Relaxed surfaces of TaSe2I2 (P-1)

Miller indices refer to the conventional cell with roughly a = 7.0 Å, b = 6.9 Å, c = 7.5 Å, alpha = 66.8°, beta = 68.0°, gamma = 59.6°. A slab's termination, or an adsorbate's site, needn't be the most stable one. Unless it was free, the lattice is the bulk crystal's, which may come from another functional.

A (001) slab (8 I, 8 Se and 4 Ta atoms), relaxed in r2SCAN+rVV10:
20
Lattice="6.8795 0 0 -3.3379 6.0349 0 0 0 26.0139" pbc="T T F"
Se 0.056 5.926 7.245
I -0.206 0.685 7.776
I 2.507 3.146 7.783
Se -0.889 4.31 8.574
Ta 1.358 5.305 9.445
Ta 2.226 0.72 9.452
Se 4.474 1.718 10.323
I 1.068 2.88 11.115
I 3.79 5.326 11.11
Se 3.535 0.103 11.659
Se -0.592 1.457 14.355
I 2.695 2.269 14.903
I -1.463 4.715 14.899
Se 2.011 5.877 15.69
Ta 0.717 0.84 16.562
Ta 5.126 2.29 16.569
Se 0.494 3.285 17.44
I 3.149 0.875 18.238
I 3.977 4.449 18.231
Se -0.451 1.669 18.769

A (112) slab (12 I, 12 Se and 6 Ta atoms), relaxed in r2SCAN+rVV10:
30
Lattice="6.8965 0 0 -0.2963 11.009 0 0 0 28.3119" pbc="T T F"
I 3.754 4.585 7.864
Se 1.506 1.031 8.403
Se 0.59 3.151 8.527
I 4.843 0.715 9.299
Ta 2.902 2.745 9.728
Ta 0.386 1.746 10.698
I 0.417 9.839 10.998
I 5.276 3.859 11.153
Se 1.709 3.738 11.824
Se 2.608 1.618 12.066
Se 4.849 7.336 12.359
Se 3.914 9.437 12.417
I 1.254 7.049 13.302
I 6.161 1.134 13.399
Ta 6.166 9.201 13.69
Ta 3.705 8.055 14.622
I 4.006 5.112 14.913
I 1.72 10.206 15.01
Se 5.957 7.819 15.895
Se 5.022 9.92 15.953
Se 0.663 4.628 16.246
Se 1.562 2.509 16.488
I 4.891 2.387 17.159
I 2.557 7.416 17.314
Ta 2.885 4.5 17.614
Ta 0.369 3.502 18.584
I 5.324 5.532 19.013
Se 2.68 3.095 19.785
Se 1.765 5.216 19.908
I 6.413 1.662 20.448

A (10-1) slab (12 I, 12 Se and 6 Ta atoms), relaxed in r2SCAN+rVV10:
30
Lattice="6.8795 0 0 0.395 10.1501 0 0 0 26.2825" pbc="T T F"
Se 0.449 4.483 7.29
I 4.001 5.125 7.32
I 2.66 8.656 7.734
Se 6.261 7.551 8.556
Ta 1.679 6.268 8.743
Se 1.345 3.736 9.293
Ta 6.024 5.13 9.484
I 4.879 2.38 9.731
Se 7.136 7.208 10.67
I 3.604 6.165 10.833
I 0.831 0.591 11.413
Se 4.462 9.751 11.548
I 6.486 4.339 12.322
Ta 5.269 1.657 12.637
Se 3.036 2.995 12.681
Ta 2.807 0.58 13.646
Se 5.435 9.393 13.602
I 1.986 8.049 13.961
Se 4.01 2.636 14.735
I 0.366 1.647 14.869
I 4.868 6.223 15.45
Se 1.335 5.179 15.612
I 3.592 10.007 16.551
Ta 2.448 7.257 16.799
Se 7.126 8.652 16.99
Ta 6.793 6.119 17.539
Se 2.211 4.836 17.727
I 5.812 3.732 18.549
I 4.471 7.262 18.962
Se 1.143 7.904 18.992

A (101) slab (12 I, 12 Se and 6 Ta atoms), relaxed in r2SCAN+rVV10:
30
Lattice="6.8795 0 0 0.5986 8.0848 0 0 0 31.5472" pbc="T T F"
I 6.081 6.993 7.479
Se 2.305 0 8.588
Se 3.211 2.036 9.208
Ta 5.217 8.062 9.861
I 6.547 2.047 10.167
I 0.684 6.517 10.827
Ta 2.097 0.564 11.112
Se 4.033 6.393 11.477
Se 4.315 0.219 12.445
I 2.479 3.191 12.396
I 0.977 0.301 13.879
Se 5.962 3.17 13.856
Se 6.886 5.168 14.527
Ta 1.334 2.97 15.146
I 3.33 5.132 15.496
I 3.753 1.549 16.051
Ta 5.749 3.71 16.401
Se 0.197 1.513 17.02
Se 1.121 3.51 17.691
I 6.106 6.379 17.668
Se 2.769 6.461 19.102
I 4.604 3.489 19.151
Se 3.05 0.288 20.07
Ta 4.986 6.117 20.435
I 6.399 0.163 20.72
I 0.536 4.633 21.381
Ta 2.465 6.703 21.687
Se 3.872 4.644 22.339
Se 4.778 6.68 22.959
I 1.601 7.772 24.068

A (001) slab (12 I, 12 Se and 6 Ta atoms), relaxed in r2SCAN+rVV10 with the first 10 atoms held:
30
Lattice="6.8795 0 0 -3.3379 6.0349 0 0 0 32.7475" pbc="T T F"
Se -0.571 1.491 14.184
I 2.725 2.28 14.757
I -1.44 4.71 14.758
Se 2.045 5.888 15.477
Ta 0.74 0.841 16.36
Ta 5.146 2.279 16.387
Se 0.503 3.267 17.271
I 3.161 0.84 17.991
I 3.988 4.445 17.99
Se -0.423 1.629 18.564
Se 0.03 5.905 7.102
I -0.232 0.673 7.634
I 2.485 3.13 7.64
Se -0.913 4.294 8.439
Ta 2.203 0.706 9.31
Ta 1.335 5.29 9.303
Se 4.449 1.702 10.184
I 1.048 2.865 10.971
I 3.765 5.312 10.97
Se 3.511 0.084 11.518
Se 2.375 3.036 21.229
I 4.838 0.256 21.777
I -1.217 3.843 21.777
Se 1.437 1.419 22.564
Ta 3.683 2.415 23.438
Ta 1.213 3.865 23.444
Se 3.461 4.861 24.309
I -0.762 2.448 25.113
I 0.063 6.025 25.108
Se 2.518 3.25 25.645
